Relaxed surfaces of Cs2NaAsBr6 (Fm-3m)

Miller indices refer to the conventional cell with roughly a = 11.0 Å. A slab's termination, or an adsorbate's site, needn't be the most stable one. Unless it was free, the lattice is the bulk crystal's, which may come from another functional.

A (110) slab (3 As, 18 Br, 6 Cs and 3 Na atoms), relaxed in r2SCAN+rVV10:
30
Lattice="7.7694 0 0 0 10.9875 0 0 0 27.8833" pbc="T T F"
Br 2.021 0 8.135
Br 5.748 0 8.135
As 3.885 0 9.767
Br 3.885 2.698 9.917
Br 3.885 8.29 9.917
Na 3.885 5.494 10.12
Cs 0 2.447 10.29
Cs 0 8.541 10.29
Br 2.013 0 11.952
Br 5.756 0 11.952
Br 1.843 5.494 12.035
Br 5.927 5.494 12.035
Na 0 0 13.942
Cs 3.885 2.589 13.942
Br 0 2.875 13.942
As 0 5.494 13.942
Br 0 8.113 13.942
Cs 3.885 8.398 13.942
Br 1.843 5.494 15.848
Br 5.927 5.494 15.848
Br 2.013 0 15.932
Br 5.756 0 15.932
Cs 0 2.447 17.593
Cs 0 8.541 17.593
Na 3.885 5.494 17.763
Br 3.885 2.698 17.966
Br 3.885 8.29 17.966
As 3.885 0 18.116
Br 2.021 0 19.749
Br 5.748 0 19.749

A (111) slab (4 As, 24 Br, 8 Cs and 4 Na atoms), relaxed in r2SCAN+rVV10 with the first 18 atoms held:
40
Lattice="7.7694 0 0 0 13.4569 0 0 0 29.0673" pbc="T T F"
Cs 0 0 12.948
Br 3.885 0.087 12.886
Br 2.018 3.321 12.886
Br 5.752 3.321 12.886
Cs 3.885 6.728 12.948
Br 0 6.815 12.886
Br 1.867 10.049 12.886
Br 5.902 10.049 12.886
Na 0 4.486 14.534
Na 3.885 11.214 14.534
Cs 3.885 2.243 16.12
Cs 0 8.971 16.12
Br 0 2.156 16.181
Br 2.018 5.651 16.181
Br 5.752 5.651 16.181
Br 3.885 8.884 16.181
Br 1.867 12.379 16.181
Br 5.902 12.379 16.181
Na 0 13.438 8.448
Br 0 11.007 9.572
Br 2.023 1.276 9.696
Br 5.747 1.276 9.696
Br 3.885 4.491 9.926
Br 1.864 7.773 9.858
Br 5.906 7.773 9.858
Cs 0 4.525 10.03
Cs 3.885 11.12 10.147
As 0 8.806 11.229
As 3.885 2.394 11.31
As 3.885 6.894 17.838
As 0 13.305 17.758
Cs 0 4.58 18.92
Cs 3.885 11.175 19.037
Br 0 11.208 19.141
Br 2.021 7.927 19.209
Br 5.748 7.927 19.209
Br 1.862 0.967 19.371
Br 5.907 0.967 19.371
Br 3.885 4.693 19.495
Na 3.885 2.262 20.62

A (100) slab (3 As, 18 Br, 6 Cs and 3 Na atoms), relaxed in r2SCAN+rVV10 with the first 10 atoms held:
30
Lattice="7.7694 0 0 0 7.7694 0 0 0 30.221" pbc="T T F"
Br 3.885 3.885 13.684
Cs 3.885 0 13.79
Cs 0 3.885 13.79
Br 0 0 13.897
As 0 0 16.537
Br 1.867 1.867 16.537
Br 5.902 1.867 16.537
Na 3.885 3.885 16.537
Br 1.867 5.902 16.537
Br 5.902 5.902 16.537
Br 0 0 8.024
Br 3.885 3.885 8.371
Cs 3.885 0 8.587
Cs 0 3.885 8.587
Na 0 0 10.81
As 3.885 3.885 11.036
Br 2.018 2.018 11.099
Br 5.751 2.018 11.099
Br 2.018 5.751 11.099
Br 5.751 5.751 11.099
Br 0 0 19.165
Cs 3.885 0 19.328
Cs 0 3.885 19.328
Br 3.885 3.885 19.428
Br 2.03 2.03 21.9
Br 5.739 2.03 21.9
As 3.885 3.885 21.859
Br 2.03 5.739 21.9
Br 5.739 5.739 21.9
Na 0 0 22.161

A (210) slab (5 As, 30 Br, 10 Cs and 5 Na atoms), relaxed in r2SCAN+rVV10 with the first 20 atoms held:
50
Lattice="10.9875 0 0 -5.4938 12.2844 0 0 0 29.7499" pbc="T T F"
Br 0 1.276 12.913
Br -2.853 7.371 13.008
Na 0 7.371 13.008
Br 2.853 7.371 13.008
As 5.494 7.371 13.008
Br 5.494 1.181 13.104
Cs 2.747 3.685 14.237
Cs 8.241 3.685 14.237
Br 5.494 9.732 14.189
Br 0 9.923 14.285
Br 5.494 6.19 15.37
Na 0 0 15.465
Br 2.853 0 15.465
As 5.494 0 15.465
Br 8.134 0 15.465
Br 0 6.095 15.561
Br 5.494 2.362 16.646
Br 0 2.552 16.741
Cs -2.747 8.599 16.694
Cs 2.747 8.599 16.694
Br 0 3.707 8.183
Br 0 0.103 9.313
Cs -2.468 6.155 9.718
Cs 2.468 6.155 9.718
As 0 2.354 10.331
Br 2.696 2.411 10.436
Br 8.291 2.411 10.436
Br 0 8.762 10.438
Na 5.494 2.427 10.59
Br 5.494 8.536 10.623
Br 5.494 5.001 11.737
Br 0 4.795 11.85
Cs -2.826 11.022 11.867
Cs 2.826 11.022 11.867
Br 2.669 4.866 17.928
Br 8.318 4.866 17.928
Br 0 11.188 17.891
Na 5.494 5.144 18.017
As 0 4.921 18.078
Br 5.494 11.061 18.078
Cs 2.596 1.344 18.941
Cs 8.392 1.344 18.941
Br 0 7.299 19.052
Br 5.494 7.679 19.189
Br 0 3.744 20.289
As 5.494 10.17 20.339
Na 0 9.684 20.402
Br -2.833 10.164 20.388
Br 2.833 10.164 20.388
Br 0 0.146 21.412

A (331) slab (5 As, 30 Br, 10 Cs and 5 Na atoms), relaxed in r2SCAN+rVV10 with the first 21 atoms held:
50
Lattice="7.7694 0 0 3.8847 16.9329 0 0 0 30.0972" pbc="T T F"
As 7.769 7.13 12.528
Br 7.769 4.56 13.134
Cs 3.885 4.456 13.158
Br 5.752 12.94 13.231
Br 9.787 12.94 13.231
Na 7.769 1.782 13.788
Br 1.867 7.558 14.345
Br 5.902 7.558 14.345
Br 3.885 15.938 14.443
Cs 7.769 16.042 14.418
As 3.885 13.368 15.049
Cs 7.769 10.694 15.679
Br 3.885 10.798 15.654
Br 2.018 2.245 15.752
Br 5.752 2.245 15.752
Na 3.885 8.021 16.309
Cs 7.769 5.347 16.939
Br 5.752 13.796 16.866
Br 9.787 13.796 16.866
Br 3.885 5.243 16.964
As 3.885 2.674 17.569
Br 2.024 0.673 8.171
Br 5.746 0.674 8.171
Br 3.885 3.509 9.468
Cs 7.77 3.508 9.67
As 3.885 1.051 9.753
Br 7.773 15.085 10.504
Cs 3.885 15.626 10.678
Br 1.852 6.689 10.791
Br 5.917 6.689 10.791
Na 7.769 12.493 11.225
Br 7.768 9.805 11.939
Br 2.024 1.357 11.986
Br 5.745 1.356 11.986
Cs 3.884 9.509 12.079
Cs 7.769 0.117 17.858
Br 3.885 0.051 18.266
Br 5.918 8.432 18.279
Br 9.621 8.431 18.279
Na 7.769 14.24 18.709
Cs 3.884 11.241 19.222
Br 2.018 3.077 19.476
Br 5.752 3.076 19.477
Br 7.767 11.58 19.5
As 7.769 9.082 20.372
Cs 3.885 6.543 20.483
Na 7.769 3.8 21.137
Br 7.77 6.48 21.163
Br 5.892 9.552 21.94
Br 9.646 9.554 21.94

A (311) slab (8 As, 48 Br, 16 Cs and 8 Na atoms), relaxed in r2SCAN+rVV10 with the first 22 atoms held:
80
Lattice="13.4569 0 0 4.4856 14.8772 0 0 0 29.6315" pbc="T T F"
As 11.214 0.676 13.159
As 13.457 8.115 13.159
Cs 6.728 2.029 13.988
Br 13.37 1.976 13.955
Br 14.535 5.84 13.955
Br 15.613 9.415 13.955
Cs 8.971 9.467 13.988
Br 16.778 13.278 13.955
Br 7.806 5.761 14.084
Br 10.049 13.2 14.084
Na 2.243 3.381 14.816
Na 4.486 10.82 14.816
Br 10.136 1.001 15.548
Br 12.379 8.44 15.548
Cs 11.214 4.734 15.644
Cs 13.457 12.172 15.644
Br 3.408 0.923 15.676
Br 4.573 4.786 15.676
Br 5.651 8.361 15.676
Br 6.815 12.225 15.676
As 6.728 6.086 16.472
As 8.971 13.525 16.472
Na 4.75 14.796 8.312
Br 12.911 12.428 8.796
Br 10.477 4.824 8.866
Br 2.182 1.721 8.951
Br 5.394 12.277 9.052
Cs 8.833 1.361 9.346
Br 3.392 5.121 9.275
Br 4.489 8.76 9.279
Cs 11.239 8.849 9.319
As 4.342 2.962 9.948
As 6.502 10 9.953
Br 12.187 0.399 10.592
Br 5.534 0.49 10.671
Br 6.543 4.052 10.746
Br 7.736 7.857 10.661
Br 8.874 11.368 10.654
Cs 13.361 4.145 10.781
Br 14.49 7.802 10.764
Cs 15.607 11.469 10.808
Na 11.275 12.839 10.975
Na 9.098 5.36 11.178
Br 3.369 2.994 12.173
Br 5.71 10.453 12.208
Cs 6.846 14.151 12.185
Cs 4.487 6.764 12.425
Br 11.263 6.835 12.446
Br 10.107 2.948 12.468
Br 12.367 10.411 12.456
Br 13.536 14.251 12.458
Br 7.818 3.79 17.175
Cs 2.242 7.437 17.207
Br 8.922 7.366 17.186
Br 10.079 11.253 17.164
Br 11.135 14.827 17.173
Cs 13.339 0.05 17.447
Br 14.475 3.747 17.424
Br 16.816 11.207 17.459
Na 11.087 8.841 18.453
Na 8.911 1.362 18.656
Cs 4.578 2.732 18.824
Br 5.695 6.399 18.867
Cs 6.824 10.056 18.851
Br 13.642 10.149 18.885
Br 11.312 2.833 18.978
Br 12.449 6.344 18.97
Br 14.652 13.711 18.96
Br 7.999 13.802 19.04
As 13.683 4.201 19.678
As 15.844 11.239 19.683
Cs 8.947 5.352 20.312
Cs 11.352 12.84 20.285
Br 2.239 5.441 20.353
Br 3.337 9.08 20.357
Br 1.334 1.923 20.58
Br 4.546 12.48 20.681
Br 7.275 1.773 20.835
Br 9.708 9.377 20.765
Na 6.464 14.282 21.319

A (221) slab (6 As, 36 Br, 12 Cs and 6 Na atoms), relaxed in r2SCAN+rVV10 with the first 24 atoms held:
60
Lattice="7.7694 0 0 0 23.3081 0 0 0 29.1277" pbc="T T F"
Cs 3.885 5.18 12.697
Br 0 5.28 12.662
Br 3.885 16.733 12.733
Cs 0 16.834 12.697
Br 1.867 8.392 13.542
Br 5.902 8.392 13.542
Na 0 2.59 13.613
As 3.885 14.244 13.613
Br 1.867 20.096 13.684
Br 5.902 20.096 13.684
Cs 3.885 0 14.528
Cs 0 11.654 14.528
Br 3.885 11.755 14.493
Br 0 23.208 14.564
Na 3.885 9.064 15.444
Br 2.018 14.866 15.373
Br 5.752 14.866 15.373
As 0 20.718 15.444
Br 2.018 3.262 15.515
Br 5.752 3.262 15.515
Br 0 18.229 16.324
Br 3.885 6.374 16.395
Cs 0 6.474 16.36
Cs 3.885 18.129 16.36
Br 2.024 0.884 8.136
Br 5.745 0.884 8.136
Br 3.885 3.799 9.195
Cs 0 3.872 9.404
As 3.885 1.396 9.686
Br 1.863 7.171 9.945
Br 5.906 7.171 9.945
Br 3.885 21.793 10.673
Br 0 10.286 10.837
Cs 0 22.483 10.761
Cs 3.885 10.18 11.082
As 0 7.849 11.516
Na 3.885 19.353 11.731
Br 2.032 1.855 11.889
Br 5.737 1.855 11.889
Br 2.031 13.656 11.962
Br 5.739 13.656 11.962
Na 0 15.481 17.105
As 3.885 3.993 17.183
Br 1.856 21.259 17.327
Br 5.914 21.259 17.327
Br 1.858 9.6 17.469
Br 5.911 9.6 17.469
Cs 0 1.471 17.899
Cs 3.885 12.557 17.939
Br 0 12.891 18.146
Br 3.885 1.416 18.346
Na 3.885 22.13 18.893
Br 2.022 4.572 19.092
Br 5.748 4.572 19.092
As 0 10.606 19.43
Cs 3.885 8.137 19.931
Na 0 5.599 20.55
Br 0 8.243 20.837
Br 1.881 11.367 20.881
Br 5.888 11.367 20.881

A (211) slab (5 As, 30 Br, 10 Cs and 5 Na atoms), relaxed in r2SCAN+rVV10 with the first 14 atoms held:
50
Lattice="7.7694 0 0 0 19.031 0 0 0 27.5071" pbc="T T F"
Br 1.867 17.384 12.589
Br 5.902 17.384 12.589
Br 2.018 7.991 12.676
Br 5.752 7.991 12.676
Br 0 14.335 13.667
Na 3.885 0 13.754
Br 0 4.696 13.841
Cs 3.885 4.758 13.754
As 3.885 9.515 13.754
Cs 3.885 14.273 13.754
Br 2.018 11.04 14.831
Br 5.752 11.04 14.831
Br 1.867 1.647 14.918
Br 5.902 1.647 14.918
Br 2.066 1.489 8.318
Br 5.703 1.489 8.318
Br 0 8.699 9.184
As 3.885 2.888 9.283
Na 3.885 12.74 9.405
Br 0 17.461 9.415
Cs 3.885 7.696 9.542
Cs 3.885 17.498 9.483
Br 1.878 14.355 10.317
Br 5.892 14.355 10.317
Br 2.026 4.683 10.358
Br 5.743 4.683 10.358
Na 0 6.552 10.978
Br 3.885 1.726 11.442
As 0 15.911 11.44
Cs 0 1.779 11.461
Br 3.885 10.974 11.508
Cs 0 11.158 11.746
Cs 0 7.873 15.761
Br 3.885 8.057 15.999
Cs 0 17.252 16.046
As 0 3.12 16.067
Br 3.885 17.305 16.065
Na 0 12.479 16.529
Br 2.026 14.348 17.149
Br 5.743 14.348 17.149
Br 1.878 4.676 17.191
Br 5.892 4.676 17.191
Cs 3.885 1.533 18.024
Cs 3.885 11.335 17.965
Br 0 1.57 18.092
Na 3.885 6.291 18.102
As 3.885 16.143 18.224
Br 0 10.331 18.323
Br 2.066 17.542 19.189
Br 5.703 17.542 19.189
